Relaxed structures: GaSb/Al0.0625Ga0.9375P0.125Sb0.875 on GaSb(001)

Each layer is strained to the substrate's lattice, and an alloy is one quasirandom cell.

Bulk Al0.0625Ga0.9375P0.125Sb0.875, strained in its (001) plane (1 Al, 15 Ga, 2 P and 14 Sb atoms), relaxed in r2SCAN+rVV10:
32
Lattice="8.6394 0 0 0 8.6394 0 0 0 11.905" pbc="T T T"
Ga 4.314 8.637 0.747
Al 0.009 0.014 0.785
Ga 0.16 4.295 0.9
Ga 4.17 4.319 0.87
Sb 2.196 0.013 2.287
Sb 6.446 0.031 2.28
P 2.193 4.294 2.282
Sb 6.459 4.302 2.26
Ga 2.181 6.326 3.615
Ga 2.294 2.295 3.723
Ga 6.472 6.474 3.724
Ga 6.323 2.181 3.832
Sb 0.009 2.187 5.162
P 4.291 2.194 5.161
Sb 0.028 6.454 5.168
Sb 4.301 6.457 5.185
Ga 4.295 0.16 6.541
Ga 4.319 4.169 6.569
Ga 0.016 0.009 6.656
Ga 8.637 4.313 6.695
Sb 2.182 0.029 8.14
Sb 6.453 0.029 8.148
Sb 2.188 4.292 8.138
Sb 6.449 4.292 8.142
Ga 2.189 6.477 9.627
Ga 2.162 2.163 9.67
Ga 6.479 2.188 9.712
Ga 6.453 6.451 9.669
Sb 0.03 2.19 11.2
Sb 4.293 2.185 11.204
Sb 0.03 6.442 11.188
Sb 4.293 6.451 11.2

A superlattice of the two layers (2 Al, 46 Ga, 4 P and 44 Sb atoms), relaxed in r2SCAN:
96
Lattice="8.6394 0 0 0 8.6394 0 0 0 36.1851" pbc="T T T"
Ga 4.272 0.171 0.628
Ga 4.315 4.162 0.693
Ga 0.044 0.011 0.751
Ga -0.001 4.311 0.827
Sb 6.45 0.034 2.192
Sb 2.191 0.038 2.276
Sb 2.191 4.287 2.288
Sb 6.443 4.286 2.279
Ga 6.435 6.5 3.741
Ga 6.475 2.137 3.808
Ga 2.16 2.16 3.845
Ga 2.205 6.483 3.773
Sb 8.629 2.151 5.345
Sb 4.327 6.487 5.345
Sb 8.633 6.483 5.261
Sb 4.326 2.152 5.356
Ga 8.634 4.336 6.841
Ga 8.637 8.617 6.846
Ga 4.324 4.321 6.875
Ga 4.32 8.637 6.884
Sb 2.152 4.323 8.398
Sb 6.487 4.324 8.397
Sb 2.15 8.63 8.395
Sb 6.487 8.63 8.396
Ga 2.153 2.15 9.931
Ga 6.484 2.155 9.923
Ga 2.157 6.483 9.939
Ga 6.481 6.479 9.931
Sb 4.325 2.148 11.464
Sb 8.631 2.15 11.467
Sb 4.326 6.487 11.463
Sb 8.632 6.486 11.467
Ga 4.321 4.322 12.981
Ga 8.638 4.319 12.98
Ga 4.341 8.633 13.023
Ga 8.618 8.637 13.015
Sb 2.157 4.325 14.501
Sb 6.483 4.325 14.512
Sb 2.154 8.631 14.516
Sb 6.486 8.631 14.603
Ga 2.166 2.164 16.015
Ga 2.14 6.473 16.047
Ga 6.482 2.208 16.087
Ga 6.497 6.427 16.119
Sb 0.04 2.196 17.579
Sb 4.288 2.193 17.578
Sb 4.285 6.442 17.585
Sb 0.035 6.436 17.661
Ga 4.312 8.639 19.035
Al 0.011 0.038 19.109
Ga 0.171 4.27 19.235
Ga 4.163 4.315 19.178
Sb 2.204 0.022 20.602
Sb 6.438 0.04 20.593
P 2.201 4.288 20.613
Sb 6.455 4.293 20.577
Ga 2.185 6.33 21.94
Ga 6.469 6.475 22.036
Ga 2.302 2.294 22.059
Ga 6.315 2.183 22.164
Sb 0.008 2.187 23.495
P 4.293 2.197 23.507
Sb 0.025 6.455 23.492
Sb 4.304 6.46 23.515
Ga 4.297 0.161 24.883
Ga 4.318 4.175 24.915
Ga 0.014 0.007 24.99
Ga 8.638 4.316 25.032
Sb 2.18 0.031 26.481
Sb 6.456 0.028 26.495
Sb 2.186 4.298 26.488
Sb 6.452 4.295 26.49
Ga 2.163 2.163 28.022
Ga 2.187 6.485 27.981
Ga 6.453 6.453 28.024
Ga 6.483 2.188 28.062
Sb 0.028 6.448 29.549
Sb 0.03 2.188 29.56
Sb 4.297 2.183 29.56
Sb 4.293 6.456 29.558
Ga 4.315 8.638 31.023
Al 0.009 0.015 31.061
Ga 4.173 4.319 31.134
Ga 0.161 4.296 31.164
P 2.194 4.295 32.545
Sb 6.461 4.306 32.537
Sb 2.194 0.012 32.566
Sb 6.448 0.029 32.566
Ga 2.182 6.316 33.893
Ga 2.293 2.303 33.997
Ga 6.47 6.472 34.019
Ga 6.321 2.187 34.115
P 4.285 2.204 35.441
Sb 0.016 2.196 35.452
Sb 0.036 6.445 35.462
Sb 4.291 6.451 35.478
